Relaxed structures: amorphous SiO2/HfO2 with an oxide layer of 75% La and 25% Be

Each slab has the added oxide between SiO2 below and HfO2 above. Learned potentials melted, quenched and relaxed it. DFT then relaxed only its middle, for up to 12 steps.

A slab (Be2Hf24La6O107Si24), relaxed in r2SCAN:
163
Lattice="10.5 0 0 0 10.5 0 0 0 29" pbc="T T F"
O 8.869 8.301 5.306
O 10.175 5.834 5.427
O 0.759 0.532 5.564
O 0.396 3.266 5.609
O 6.502 7.397 5.553
O 6.655 10.052 5.556
O 6.299 2.237 5.693
O 8.28 4 5.708
O 0.887 8.255 5.868
Si 10.03 7.358 5.994
Si 7.415 8.677 5.951
Si 9.808 4.388 6.102
O 5.803 4.938 6.105
Si 6.811 3.659 6.299
Si 0.844 1.93 6.414
Si 6.358 0.833 6.537
Si 0.954 9.727 6.549
Si 6.037 6.415 6.749
O 2.39 1.992 6.977
O 2.43 9.941 7.217
O 4.859 0.7 7.254
O 7.738 0.859 7.436
O 4.779 7.23 7.391
O 10.222 1.77 7.614
O 9.678 7.114 7.557
O 7.6 8.695 7.593
O 10.159 9.803 7.571
Si 3.263 0.778 7.688
O 9.866 4.404 7.717
O 6.827 3.411 7.896
O 7.197 6.24 7.907
Si 9.21 0.554 8.083
Si 8.287 7.394 8.326
O 2.878 5.903 8.458
O 4.265 3.652 8.715
Si 3.914 7.117 8.734
O 1.488 3.722 9.082
Si 5.863 3.472 9.188
Si 10.386 4.062 9.192
Si 2.926 4.472 9.241
O 3.15 8.448 9.175
O 3.202 0.637 9.312
O 9.13 0.411 9.674
O 8.569 7.74 9.837
O 9.447 2.961 9.936
O 6.462 4.803 9.934
O 4.807 6.729 10.109
O 5.883 2.251 10.189
O 10.178 5.33 10.204
Si 3.076 9.726 10.175
Si 9.399 1.577 10.757
O 3.074 4.769 10.84
Si 5.942 5.912 10.95
O 1.625 9.734 10.946
O 4.224 9.656 11.277
Si 8.313 7.817 11.414
O 0.34 1.506 11.497
O 6.831 7.149 11.583
Si 9.927 5.427 11.804
O 8.281 1.39 11.898
O 8.218 9.285 11.991
Si 1.346 0.339 12.113
La 4.756 2.014 12.113
O 9.482 6.956 12.134
O 8.689 4.487 12.35
O 5.905 5.039 12.36
Si 2.601 5.061 12.386
O 2.656 1.168 12.514
O 0.865 5.006 12.507
Si 7.705 0.127 12.754
O 6.095 0.156 12.933
O 3.167 6.415 13.037
O 3.024 3.722 13.16
Si 7.234 4.401 13.191
La 4.704 8.549 13.172
O 6.74 2.902 13.485
O 0.662 10.407 13.499
La 0.999 2.76 14.019
O 8.289 0.112 14.253
O 7.514 5.161 14.584
O 7.902 7.727 14.945
O 3.337 8.684 14.877
Be 6.956 6.519 15.052
Be 7.888 9.357 15.24
O 0.685 7.489 15.351
O 2.352 1.545 15.456
La 7.134 1.844 15.541
La 2.837 6.461 15.621
La 1.432 9.823 15.557
O 9.52 3.004 15.698
O 2.042 4.196 15.665
O 5.571 6.393 15.711
O 6.515 9.834 15.933
O 5.144 3.41 16.056
Hf 9.489 7.316 16.217
O 9.285 9.329 16.191
Hf 3.225 2.918 16.502
Hf 5.901 4.975 17.081
Hf 9.307 4.084 17.279
O 0.114 5.646 17.275
O 7.961 5.99 17.278
O 4.533 0.984 17.442
O 7.396 3.472 17.542
O 4.01 5.323 17.619
O 0.456 0.333 17.677
O 7.668 0.813 17.768
Hf 5.81 9.871 17.77
O 2.206 7.446 18.058
Hf 9.161 9.903 18.123
O 4.685 8.378 18.282
O 2.455 2.691 18.391
O 9.789 7.935 18.358
O 7.423 8.779 18.624
O 9.673 2.896 18.822
Hf 0.714 6.517 19.008
Hf 3.91 6.74 19.045
Hf 0.789 1.572 19.159
Hf 7.408 2.143 19.243
Hf 7.791 6.893 19.161
Hf 4.136 1.713 19.26
O 5.644 3.055 19.322
O 5.995 5.976 19.302
O 5.903 0.497 19.666
O 9.347 5.69 19.717
O 2.449 0.523 19.763
O 9.47 0.472 19.78
O 2.328 5.587 19.787
O 4.147 1.648 21.33
O 0.644 1.653 21.33
O 7.652 1.652 21.334
O 0.647 6.903 21.342
O 4.149 6.898 21.339
O 7.655 6.901 21.338
O 0.651 4.376 21.538
O 4.147 4.372 21.528
O 7.652 4.375 21.533
O 0.651 9.623 21.53
O 4.152 9.621 21.524
O 7.655 9.623 21.528
Hf 2.402 0.238 21.81
Hf 5.903 0.239 21.813
Hf 9.403 0.242 21.816
Hf 2.4 5.49 21.826
Hf 5.9 5.489 21.819
Hf 9.401 5.492 21.826
Hf 0.649 2.901 22.92
Hf 4.148 2.901 22.915
Hf 7.65 2.903 22.92
Hf 0.652 8.157 22.925
Hf 4.153 8.155 22.92
Hf 7.654 8.155 22.921
O 2.397 1.607 23.281
O 5.899 1.608 23.286
O 9.399 1.61 23.291
O 5.896 4.049 23.343
O 2.402 6.862 23.296
O 5.905 6.859 23.291
O 9.401 6.862 23.3
O 2.405 9.304 23.343
O 5.903 9.301 23.341
O 9.403 9.306 23.348
O 2.401 4.049 23.353
O 9.399 4.052 23.352

A slab (Be2Hf24La6O107Si24), relaxed in r2SCAN:
163
Lattice="10.5 0 0 0 10.5 0 0 0 29" pbc="T T F"
O 4.819 0.511 5.241
O 2.461 5.691 5.405
O 5.513 8.206 5.393
O 7.657 6.452 5.546
O 1.726 8.403 5.508
O 7.354 10.024 5.509
O 10.147 10.12 5.481
O 2.208 0.648 5.569
O 3.628 3.132 5.595
O 5.112 5.533 5.582
O 10.402 6.494 5.775
Si 5.764 9.775 5.836
Si 3.611 1.467 5.918
Si 3.704 4.766 6.008
Si 6.106 6.777 5.985
Si 1.471 6.856 6.043
Si 1.202 9.896 5.988
Si 8.765 9.824 6.326
Si 8.962 6.721 6.517
O 8.879 8.307 6.922
O 5.441 9.821 7.443
O 8.666 0.412 7.515
O 3.866 1.414 7.518
O 3.632 4.993 7.628
O 6.324 6.992 7.59
O 1.096 9.805 7.592
O 8.414 3.063 7.663
O 1.766 6.825 7.652
O 8.94 5.704 7.796
Si 5.03 0.634 8.335
Si 7.987 1.631 8.312
O 6.371 1.542 8.385
Si 3.048 6.274 8.473
Si 8.961 4.293 8.593
O 4.09 7.516 8.671
O 0.04 3.918 8.954
Si 5.657 7.307 9.019
Si 0.956 10.204 9.117
O 0.96 1.328 9.239
O 10.07 9.636 9.732
O 4.404 0.366 9.783
O 8.52 1.579 9.855
Si 0.912 2.831 9.869
O 7.971 4.428 9.896
O 2.462 5.773 9.873
O 5.841 6.002 9.907
O 6.235 8.535 9.907
O 2.087 9.371 9.939
O 2.477 3.114 10.222
O 5.267 3.596 10.377
Si 6.459 4.713 10.641
Si 3.834 3.352 11.131
O 10.467 2.801 11.211
Si 9.111 1.85 11.349
Si 9.79 9.54 11.322
Si 4.433 0.395 11.399
Si 6.691 8.909 11.425
O 8.322 8.888 11.441
Si 2.372 5.833 11.494
Si 2.187 8.866 11.485
O 2.805 7.404 11.805
O 5.92 10.325 11.79
O 4.149 1.923 11.926
O 9.683 0.489 11.996
O 3.49 4.699 12.002
O 0.621 8.868 12.024
O 6.842 4.956 12.148
O 3.265 9.963 12.089
O 0.977 5.48 12.153
O 8.157 2.596 12.352
La 9.171 4.926 12.496
O 6.337 7.821 12.566
O 8.713 7.101 13.721
Si 7.27 7.888 13.921
O 7.36 9.454 14.28
La 6.859 2.531 14.419
O 8.461 4.312 14.542
Be 9.881 7.584 14.7
O 3.171 3.091 14.794
O 0.619 6.817 15.105
O 6.59 7.064 15.161
La 2.055 4.978 15.335
O 8.77 1.504 15.392
Be 10.192 2.136 15.666
O 9.326 8.598 15.735
La 3.013 1.276 15.795
O 6.173 0.79 15.936
O 0.687 0.952 15.95
O 6.201 4.21 15.911
Hf 7.712 5.492 15.894
O 0.238 3.577 16.003
Hf 8.097 10.205 15.997
La 5.215 7.723 17.202
O 4.005 5.619 17.289
O 9.169 5.542 17.356
La 0.24 7.709 17.433
O 4.223 9.839 17.447
O 4.33 2.371 17.602
O 6.909 9.463 17.613
O 1.448 5.634 17.669
O 1.699 9.555 17.693
O 1.757 2.425 17.806
O 6.694 5.904 17.752
O 6.819 2.535 17.875
Hf 5.425 4.18 17.904
Hf 0.507 0.692 17.95
Hf 5.643 0.751 17.981
O 9.347 10.049 17.983
Hf 0.182 4.038 18.063
O 9.658 2.193 18.296
O 3.976 7.652 19.114
Hf 2.813 5.922 19.199
O 9.217 7.613 19.213
Hf 8.065 5.961 19.277
Hf 8.006 9.221 19.341
Hf 2.975 9.428 19.253
Hf 3.027 2.441 19.351
Hf 8.047 2.629 19.385
O 4.049 4.215 19.461
O 4.162 0.695 19.563
O 9.261 4.315 19.558
O 7.04 0.666 19.688
O 6.708 4.24 19.741
O 1.574 7.644 19.722
O 1.516 0.671 19.764
O 1.498 4.129 19.751
O 6.75 7.688 19.77
O 2.69 2.425 21.404
O 7.942 2.426 21.422
O 2.685 5.924 21.404
O 7.938 5.929 21.422
O 2.691 9.438 21.405
O 7.946 9.435 21.423
O 0.16 2.426 21.609
O 5.416 2.428 21.615
O 0.157 5.925 21.605
O 5.412 5.93 21.608
O 0.163 9.427 21.61
O 5.417 9.431 21.614
Hf 1.277 0.678 21.891
Hf 6.532 0.679 21.908
Hf 1.274 4.176 21.888
Hf 6.528 4.178 21.904
Hf 1.272 7.676 21.887
Hf 6.527 7.679 21.905
Hf 3.937 2.427 22.995
Hf 9.194 2.423 23.005
Hf 3.936 5.927 22.993
Hf 9.191 5.924 23.004
Hf 3.94 9.431 22.993
Hf 9.196 9.426 23.005
O 2.646 0.682 23.366
O 5.086 0.678 23.427
O 7.9 0.678 23.384
O 10.344 0.675 23.425
O 2.643 4.179 23.361
O 5.082 4.18 23.422
O 7.896 4.177 23.378
O 10.339 4.175 23.423
O 2.643 7.68 23.356
O 5.082 7.678 23.424
O 7.897 7.678 23.379
O 10.339 7.672 23.421

A slab (Be2Hf24La6O107Si24), relaxed in r2SCAN:
163
Lattice="10.5 0 0 0 10.5 0 0 0 29" pbc="T T F"
O 3.032 5.545 5.322
O 3.666 2.724 5.399
O 1.016 7.548 5.356
O 10.329 9.98 5.547
O 8.821 7.913 5.623
O 6.169 8.656 5.747
O 4.324 0.111 5.783
O 1.853 0.997 5.93
O 9.912 2.078 6.043
O 6.963 6.157 5.987
Si 2.386 6.914 6.004
O 3.54 8.05 5.984
Si 10.304 8.427 6.025
Si 3.625 4.202 6.088
Si 3.38 1.358 6.25
Si 7.364 7.682 6.29
Si 4.714 9.126 6.328
Si 0.332 0.782 6.365
O 7.902 3.769 6.475
O 5.187 4.408 6.455
O 10.488 4.592 6.767
Si 6.7 4.818 6.833
Si 9.413 3.357 6.91
O 2.556 3.998 7.312
O 1.871 6.428 7.487
Si 1.29 4.928 7.723
O 10.494 8.426 7.655
O 3.558 1.579 7.857
O 7.48 7.823 7.89
O 4.841 9.188 7.929
O 0.295 0.471 7.969
O 6.757 5.049 8.444
O 9.469 2.91 8.471
Si 10.331 9.633 8.745
O 4.677 6.508 8.925
O 4.723 3.605 9.071
O 0.727 4.685 9.242
Si 4.85 8.129 9.168
Si 4.295 2.032 9.264
O 8.788 9.641 9.269
Si 5.425 5.064 9.359
Si 7.797 8.324 9.396
O 5.471 1.067 9.723
Si 10.354 3.346 9.725
O 0.913 9.293 9.912
O 6.233 8.528 9.973
O 3.661 8.672 10.14
O 8.533 7.209 10.246
O 0.801 2.227 10.318
O 3.323 1.968 10.601
Si 2.144 8.727 10.849
O 9.391 3.893 10.916
O 5.843 5.315 10.898
O 1.752 7.248 11.313
Si 2.008 2.527 11.431
La 10.216 6.279 11.369
La 5.086 10.414 11.656
O 2.092 4.099 11.765
O 2.46 9.801 11.996
O 7.442 9.828 12.104
Si 8.687 3.566 12.383
Si 6.446 5.662 12.356
O 7.831 2.249 12.488
O 7.943 5.013 12.564
O 1.73 1.651 12.724
O 6.67 7.253 12.708
Be 1.478 0.175 12.842
O 9.239 7.915 12.948
Si 7.716 8.5 12.981
O 9.87 3.488 13.502
O 5.473 5.077 13.463
La 2.974 5.317 13.541
O 0.281 10.082 13.659
O 0.202 5.974 13.841
O 4.87 9.549 13.88
La 8.611 0.752 14.013
O 2.22 7.72 14.052
Hf 0.307 8.172 14.34
O 7.557 9.164 14.476
Si 0.05 4.538 14.622
Be 6.074 9.755 14.923
O 1.559 4.128 15.038
Hf 3.816 8.302 15.143
O 6.282 0.914 15.199
O 4.128 2.828 15.304
O 4.2 6.364 15.347
La 6.333 5.789 15.703
Si 5.508 2.22 15.849
O 9.537 4.51 15.857
O 6.601 3.453 16.062
O 5.71 8.613 16.116
O 10.174 8.59 16.104
O 2.772 8.726 16.638
La 2.773 3.665 17.159
O 5.213 1.991 17.492
O 1.795 0.227 17.708
O 4.874 4.966 17.724
O 0.951 5.498 17.748
O 8.014 7.827 17.727
O 7.997 10.351 17.736
O 7.832 5.195 17.762
Hf 9.808 4.222 17.866
Hf 9.699 8.986 17.998
Hf 6.346 9.068 17.965
O 0.617 2.732 18.076
O 4.393 9.888 18.132
Si 2.685 9.275 18.209
O 8.377 2.708 18.317
Hf 6.486 3.632 18.265
O 1.136 8.558 18.559
O 3.199 7.642 18.962
O 3.029 2.314 19.215
O 6.079 7.499 19.21
Hf 4.562 1.042 19.322
Hf 1.282 1.23 19.257
Hf 7.982 6.473 19.325
Hf 1.215 6.654 19.326
Hf 7.977 1.065 19.365
Hf 4.504 6.175 19.359
O 9.726 7.539 19.487
O 9.86 0.121 19.604
O 6.255 2.257 19.723
O 9.667 5.011 19.755
O 2.772 5.194 19.811
O 6.385 10.241 19.771
O 6.341 5.009 19.857
O 2.778 10.222 19.855
O 1.059 0.972 21.457
O 4.566 0.974 21.452
O 8.069 0.968 21.461
O 1.056 6.22 21.457
O 4.565 6.219 21.453
O 8.061 6.218 21.457
O 1.06 3.695 21.646
O 4.563 3.698 21.646
O 8.06 3.691 21.646
O 1.064 8.947 21.649
O 4.568 8.949 21.637
O 8.07 8.944 21.648
Hf 2.81 4.815 21.939
Hf 6.314 4.816 21.94
Hf 9.809 4.814 21.939
Hf 2.817 10.067 21.935
Hf 6.32 10.067 21.935
Hf 9.817 10.067 21.946
Hf 1.062 2.231 23.038
Hf 4.564 2.232 23.035
Hf 8.062 2.23 23.042
Hf 1.061 7.481 23.038
Hf 4.564 7.484 23.03
Hf 8.063 7.479 23.039
O 2.818 0.943 23.403
O 6.314 0.943 23.405
O 9.817 0.942 23.418
O 2.812 6.195 23.403
O 6.314 6.193 23.409
O 9.811 6.19 23.409
O 2.811 3.383 23.466
O 6.312 3.384 23.47
O 9.81 3.382 23.466
O 2.817 8.634 23.46
O 6.312 8.634 23.461
O 9.814 8.632 23.474

A slab (Be2Hf24La6O107Si24), relaxed in r2SCAN:
163
Lattice="10.5 0 0 0 10.5 0 0 0 29" pbc="T T F"
O 9.397 2.346 5.251
O 0.727 4.237 5.284
O 8.346 4.826 5.258
O 1.41 1.772 5.72
Si 9.644 3.925 5.652
O 10.32 10.194 5.741
O 3.377 3.662 5.928
O 6.551 6.678 5.864
Si 10.37 1.303 6.037
Si 1.814 3.294 6.131
O 2.364 9.515 6.245
Si 7.235 5.285 6.374
O 6.019 4.172 6.519
O 4.699 8.564 6.469
Si 0.819 9.331 6.696
O 4.219 6.012 6.789
Si 4.443 4.417 6.912
Si 5.361 7.169 6.856
O 0.429 7.787 7.025
O 9.6 4.135 7.239
Si 3.451 9.07 7.374
O 9.992 1.498 7.618
O 1.483 3.366 7.729
O 7.773 5.666 7.884
O 2.749 7.837 8.211
O 0.869 9.965 8.196
O 6.714 0.574 8.446
O 4.112 3.984 8.436
Si 0.24 4.218 8.358
Si 1.226 7.245 8.373
O 5.928 7.349 8.384
O 4.053 10.207 8.376
O 0.948 5.666 8.469
Si 10.428 0.563 8.871
Si 7.186 6.617 9.116
Si 5.392 0.102 9.185
Be 7.787 0.975 9.479
O 9.121 0.241 9.711
O 9.996 3.943 9.739
O 0.622 7.739 9.822
O 1.004 1.235 9.958
Si 3.825 4.092 9.985
O 7.711 7.924 9.973
O 4.78 1.372 10.065
O 3.769 5.683 10.183
O 5.787 9.547 10.323
O 7.065 5.543 10.364
O 2.525 3.317 10.482
O 7.337 2.035 10.594
Si 5.821 2.152 10.988
Si 1.582 2.158 11.128
O 5.032 3.63 11.082
Si 6.643 8.441 11.216
Si 10.304 4.35 11.277
O 0.936 5.505 11.316
Si 1.028 7.129 11.26
Si 3.986 6.652 11.431
O 5.337 7.458 11.436
O 2.625 7.559 11.495
O 0.354 2.949 11.866
Si 7.567 5.729 11.919
O 8.986 4.879 12.055
O 2.424 1.446 12.31
O 7.655 7.32 12.354
O 6.798 9.648 12.51
O 5.646 1.732 12.612
O 0.291 7.662 12.56
O 3.933 5.809 12.82
O 6.637 4.957 13.005
O 4.108 10.038 13.003
Si 5.647 0.131 13.191
La 9.423 9.47 13.188
Hf 4.766 4.05 13.313
Si 2.703 0.376 13.503
O 1.502 9.815 13.575
La 2.505 7.612 14.031
O 2.926 3.771 14.07
O 0.205 3.481 14.424
La 8.567 2.919 14.451
O 9.04 0.601 14.62
O 4.706 7.779 14.699
O 5.881 0.282 14.772
Si 1.568 4.096 14.915
O 3.231 0.867 14.966
O 5.524 3.865 15.089
O 1.311 5.783 15.093
O 9.158 8.227 15.29
La 6.716 6.722 15.47
O 8.95 5.457 15.711
Hf 4.492 9.498 15.728
Hf 10.294 6.753 16.081
O 2.536 8.71 16.147
O 1.953 3.527 16.39
La 4.259 2.565 16.505
O 8.309 2.847 16.605
O 6.107 8.679 16.62
La 9.02 10.171 16.883
O 7.218 5.828 17.633
O 4.062 10.195 17.641
O 0.653 0.465 17.667
O 7.116 0.519 17.791
Hf 8.742 4.312 17.788
O 0.142 5.697 17.804
O 0.233 8.255 17.814
O 3.68 4.465 18.016
Hf 2.048 9.519 18.045
Hf 1.638 4.271 18.262
O 10.415 3.212 18.453
Hf 5.905 9.487 18.549
O 5.361 2.51 18.685
O 7.65 8.465 18.811
O 7.815 3.562 19.288
Hf 0.497 1.519 19.43
Hf 7.216 1.703 19.414
Hf 7.05 6.696 19.43
O 2.361 8.021 19.418
O 2.271 2.842 19.492
Hf 0.414 6.992 19.459
O 5.146 7.841 19.483
Hf 4.243 3.681 19.703
O 9.101 0.781 19.801
O 1.902 0.148 19.887
O 1.776 5.559 19.898
O 9.053 6.088 19.874
O 5.766 0.316 20.027
O 5.507 5.264 20.039
Be 3.741 7.642 20.101
O 0.279 1.718 21.58
O 3.785 1.714 21.578
O 7.285 1.716 21.579
O 0.278 6.969 21.592
O 3.784 6.966 21.59
O 7.286 6.968 21.591
O 0.287 4.442 21.786
O 3.787 4.441 21.781
O 7.289 4.441 21.783
O 0.286 9.69 21.778
O 3.787 9.687 21.775
O 7.288 9.688 21.778
Hf 2.037 0.303 22.061
Hf 5.538 0.302 22.061
Hf 9.036 0.306 22.064
Hf 2.037 5.555 22.075
Hf 5.539 5.554 22.075
Hf 9.037 5.559 22.078
Hf 0.287 2.966 23.167
Hf 3.787 2.965 23.164
Hf 7.288 2.965 23.166
Hf 0.286 8.222 23.174
Hf 3.787 8.221 23.17
Hf 7.287 8.22 23.173
O 2.036 1.672 23.532
O 5.537 1.671 23.533
O 9.035 1.673 23.538
O 2.034 6.926 23.545
O 5.536 6.925 23.547
O 2.04 4.113 23.598
O 5.537 4.112 23.597
O 9.039 4.114 23.599
O 9.034 6.926 23.553
O 2.038 9.368 23.592
O 5.536 9.368 23.593
O 9.037 9.369 23.595

A slab (Be2Hf24La6O107Si24), relaxed in r2SCAN:
163
Lattice="10.5 0 0 0 10.5 0 0 0 29" pbc="T T F"
O 6.332 1.3 5.24
O 9.19 0.723 5.261
O 3.861 0.31 5.404
O 1.359 10.039 5.487
O 3.289 8.157 5.667
O 3.444 5.372 5.82
Si 7.74 1.018 6.014
Si 2.856 9.693 6.049
Si 10.483 0.13 6.132
Si 4.929 1.329 6.094
O 4.402 2.863 6.174
Si 3.821 6.833 6.446
O 5.456 6.79 6.463
O 7.414 4.981 6.733
O 1.947 3.514 6.819
Si 3.469 4.04 6.769
O 8.003 7.577 6.829
O 7.447 10.14 6.796
O 0.426 1.409 7.002
O 7.867 2.301 7.001
O 9.841 3.925 6.967
O 9.927 9.384 7.005
Si 6.879 6.454 7.158
Si 0.567 2.962 7.393
Si 8.284 3.799 7.429
Si 8.409 9.022 7.434
O 5.157 0.792 7.628
O 3.045 9.826 7.68
O 3.082 6.84 7.924
O 3.98 4.497 8.274
O 5.314 8.679 8.448
Si 4.472 10.071 8.453
O 6.716 6.516 8.777
O 0.556 2.949 9.011
O 8.104 3.951 9.021
O 8.279 9.181 9.026
Si 3.402 5.765 9.112
Si 5.708 7.522 9.556
O 2.203 5.093 9.952
O 4.249 10.43 10.006
Si 0.866 4.156 10.104
O 10.179 5.241 10.056
O 4.46 6.593 10.062
Si 8.142 8.647 10.528
Si 7.732 3.58 10.556
O 8.996 7.339 10.746
O 6.186 3.096 10.799
O 6.541 8.264 10.771
O 8.742 2.509 11.142
Si 9.255 5.841 11.233
O 7.838 5.027 11.343
Be 10.191 2.203 11.396
O 0.804 3.344 11.48
Si 4.35 0.331 11.554
O 8.672 9.712 11.633
O 3.859 1.921 11.704
O 0.27 0.908 11.922
O 5.872 0.782 12.102
Si 5.442 2.44 12.082
O 3.762 9.694 12.505
Si 10.127 10.056 12.473
O 9.932 5.805 12.655
O 0.633 8.851 12.736
O 5.425 3.307 13.401
La 1.974 2.663 13.525
La 7.224 9.813 13.87
O 9.551 10.181 14.001
Si 10.126 5.488 14.245
Si 3.581 9.623 14.185
O 1.043 4.742 14.431
La 6.427 5.323 14.547
O 3.213 0.657 14.58
O 2.511 8.514 14.622
O 7.146 1.25 14.767
O 8.826 4.643 14.782
Hf 0.507 8.768 14.832
O 5.069 9.257 14.792
O 10.244 6.968 14.91
O 0.461 1.865 15.032
O 7.34 7.625 15.325
O 4.596 6.412 15.376
O 2.9 3.084 15.585
La 5.062 1.689 15.941
La 8.789 2.386 15.958
O 6.026 3.896 16.271
O 9.337 9.176 16.317
La 2.431 5.339 16.387
O 1.286 9.981 16.507
Hf 1.624 1.749 16.637
Hf 5.171 7.903 16.612
Si 8.242 8.007 16.658
O 4.078 9.491 17.244
O 1.133 7.27 17.348
Be 10.361 9.943 17.285
O 0.716 3.488 17.362
O 7.146 1.584 17.468
O 6.996 8.785 17.49
O 6.27 6.207 17.559
O 10.326 1.069 17.71
O 3.446 1.665 17.656
O 8.835 6.901 17.655
Si 5.779 4.627 17.755
O 3.695 7.153 17.896
O 4.159 4.548 17.986
Hf 2.335 8.844 18.067
O 7.129 4.051 18.578
O 0.098 9.199 18.703
Hf 0.067 7.068 19.087
O 1.695 5.339 19.245
Hf 7.205 2.002 19.346
Hf 0.354 3.848 19.285
O 5.699 0.239 19.395
O 2.186 10.465 19.404
Hf 3.88 1.149 19.487
O 9.438 5.334 19.504
Hf 3.689 6.035 19.547
Hf 7.417 6.059 19.459
Hf 7.063 9.307 19.466
Hf 0.059 0.538 19.649
O 8.535 0.175 19.666
O 9.206 2.607 19.896
O 5.537 5.419 19.896
O 2.027 7.774 19.905
O 1.729 2.498 19.951
O 5.323 2.602 19.979
O 8.651 7.841 19.978
O 5.707 7.946 19.965
O 0.2 1.347 21.583
O 3.696 1.348 21.584
O 7.199 1.347 21.584
O 0.201 6.598 21.587
O 3.697 6.597 21.588
O 7.196 6.599 21.588
O 0.197 3.869 21.776
O 3.698 3.869 21.78
O 7.198 3.869 21.778
O 0.198 9.119 21.778
O 3.701 9.121 21.777
O 7.197 9.119 21.781
Hf 1.947 2.751 22.068
Hf 5.448 2.752 22.068
Hf 8.948 2.751 22.068
Hf 1.949 8.002 22.071
Hf 5.447 8 22.074
Hf 8.948 8.001 22.072
Hf 0.199 0.086 23.164
Hf 3.7 0.086 23.166
Hf 7.199 0.085 23.167
Hf 0.198 5.335 23.166
Hf 3.697 5.335 23.169
Hf 7.198 5.335 23.167
O 1.947 1.375 23.541
O 5.449 1.369 23.535
O 8.948 1.371 23.537
O 1.948 6.626 23.544
O 5.445 6.62 23.543
O 8.948 6.622 23.541
O 1.945 4.184 23.595
O 5.449 4.18 23.597
O 8.948 4.182 23.595
O 1.949 9.435 23.594
O 5.447 9.429 23.602
O 8.949 9.431 23.599

A slab (Be2Hf24La6O107Si24), relaxed in r2SCAN:
163
Lattice="10.5 0 0 0 10.5 0 0 0 29" pbc="T T F"
O 3.067 4.83 5.257
O 4.667 7.1 5.325
O 5.625 4.54 5.377
O 2.52 8.545 5.452
O 5.421 1.825 5.638
O 1.335 2.779 5.666
O 0.708 10.421 5.709
Si 4.436 5.567 5.771
O 0.04 7.7 5.787
O 4.965 9.688 5.769
O 9.241 5.176 5.897
O 7.597 3.036 6.136
Si 4.02 8.399 6.061
O 3.071 0.876 6.158
Si 5.995 3.208 6.242
Si 1.106 8.886 6.169
Si 1.522 1.25 6.272
Si 2.011 4.146 6.299
Si 4.64 0.647 6.403
Si 10.241 6.297 6.565
O 1.077 5.396 6.753
Si 8.636 4.002 6.867
O 4.352 5.691 7.392
O 9.753 3.099 7.608
O 2.792 3.655 7.652
O 3.855 8.33 7.691
O 1.115 1.322 7.817
O 5.402 3.393 7.766
O 1.316 8.785 7.796
O 5.012 0.699 7.987
O 7.817 4.798 8.023
O 9.558 6.74 7.984
Si 4.153 4.334 8.251
Si 10.461 2.067 8.625
Si 2.661 8.774 8.713
Si 8.626 5.834 8.953
O 3.006 10.267 9.235
O 9.681 0.718 9.312
Si 4.252 0.741 9.392
O 7.511 6.75 9.742
O 4.16 4.679 9.789
O 3.691 2.174 9.883
O 0.557 2.785 9.968
O 9.647 5.149 9.975
O 2.414 7.951 10.079
O 5.316 0.354 10.559
O 5.424 8.275 10.749
Si 9.939 10.32 10.704
Si 3.8 3.486 10.8
O 9.159 8.888 10.921
Si 6.517 7.098 10.991
O 0.977 9.918 11.067
Si 1.042 3.045 11.498
O 2.425 3.882 11.486
O 5.872 5.718 11.456
Si 2.066 8.735 11.509
O 8.116 3.9 11.629
Si 9.344 4.909 11.556
Si 5.041 9.603 11.637
O 9.393 0.86 11.852
O 4.915 3.365 11.968
O 3.445 9.551 11.963
La 7.138 1.941 12.094
O 9.441 6.388 12.228
O 0.11 4.145 12.264
O 7.298 7.687 12.288
Si 8.909 7.949 12.283
O 1.299 1.813 12.486
Si 5.309 4.891 12.721
O 1.592 7.79 12.688
Be 0.013 1.091 12.925
O 5.899 10.083 12.895
O 4.005 5.58 13.269
O 9.255 8.66 13.644
O 6.401 4.363 13.733
La 1.951 5.775 14.049
O 7.722 1.921 14.219
O 10.229 0.861 14.368
La 3.28 1.692 14.657
Si 8.872 1.23 15.139
La 6.585 8.982 15.076
O 2.524 3.788 15.258
La 10.382 8.956 15.645
O 5.116 0.398 15.819
La 7.103 3.871 15.774
O 5.358 7.145 15.801
O 8.365 10.351 15.794
O 1.863 0.713 16.009
O 1.57 7.004 16.02
O 8.363 7.539 16.224
O 9.068 2.334 16.321
O 4.743 2.993 16.324
Be 3.325 3.818 16.625
Hf 5.217 1.361 17.544
O 3.472 5.224 17.583
Hf 5.103 6.616 17.591
O 6.893 5.318 17.718
O 10.295 0.04 17.805
O 6.95 2.663 17.764
O 10.422 7.929 17.827
Hf 1.597 1.218 17.88
O 10.216 5.449 17.882
O 6.926 0.243 18.019
O 2.686 2.927 17.951
Hf 1.58 6.694 17.99
Hf 8.548 6.823 18.032
O 3.475 0.339 18.12
Hf 8.692 1.51 18.233
O 3.563 7.796 18.206
O 6.477 7.841 18.385
O 0.12 2.487 18.569
O 5.028 2.813 19.379
Hf 6.762 4.008 19.371
Hf 3.498 4.124 19.391
Hf 10.174 4.199 19.444
Hf 10.38 9.254 19.414
Hf 3.265 9.36 19.45
Hf 6.975 9.407 19.476
O 1.568 8.074 19.613
O 8.66 8.164 19.57
O 8.483 2.926 19.674
O 1.577 0.148 19.828
O 1.615 5.145 19.767
O 5.088 5.396 19.823
O 8.685 0.168 19.914
O 8.491 5.415 19.879
O 5.11 10.13 19.965
O 3.34 4.166 21.557
O 6.839 4.167 21.555
O 10.342 4.168 21.555
O 3.34 9.416 21.555
O 6.841 9.417 21.552
O 10.341 9.418 21.554
O 3.342 1.444 21.749
O 6.841 1.444 21.748
O 10.342 1.445 21.748
O 6.842 6.693 21.748
O 10.342 6.694 21.749
O 3.341 6.693 21.752
Hf 1.591 0.331 22.039
Hf 5.091 0.331 22.038
Hf 8.592 0.331 22.037
Hf 1.59 5.58 22.041
Hf 5.091 5.58 22.04
Hf 8.592 5.58 22.039
Hf 3.342 2.916 23.139
Hf 6.841 2.916 23.139
Hf 10.342 2.916 23.138
Hf 3.342 8.166 23.139
Hf 6.842 8.166 23.136
Hf 10.342 8.167 23.139
O 1.589 4.211 23.515
O 5.091 4.212 23.514
O 8.591 4.209 23.512
O 1.589 9.461 23.512
O 5.092 9.462 23.511
O 8.59 9.46 23.509
O 1.592 1.769 23.563
O 5.091 1.77 23.563
O 8.591 1.769 23.562
O 1.591 7.02 23.564
O 5.093 7.021 23.562
O 8.592 7.019 23.563
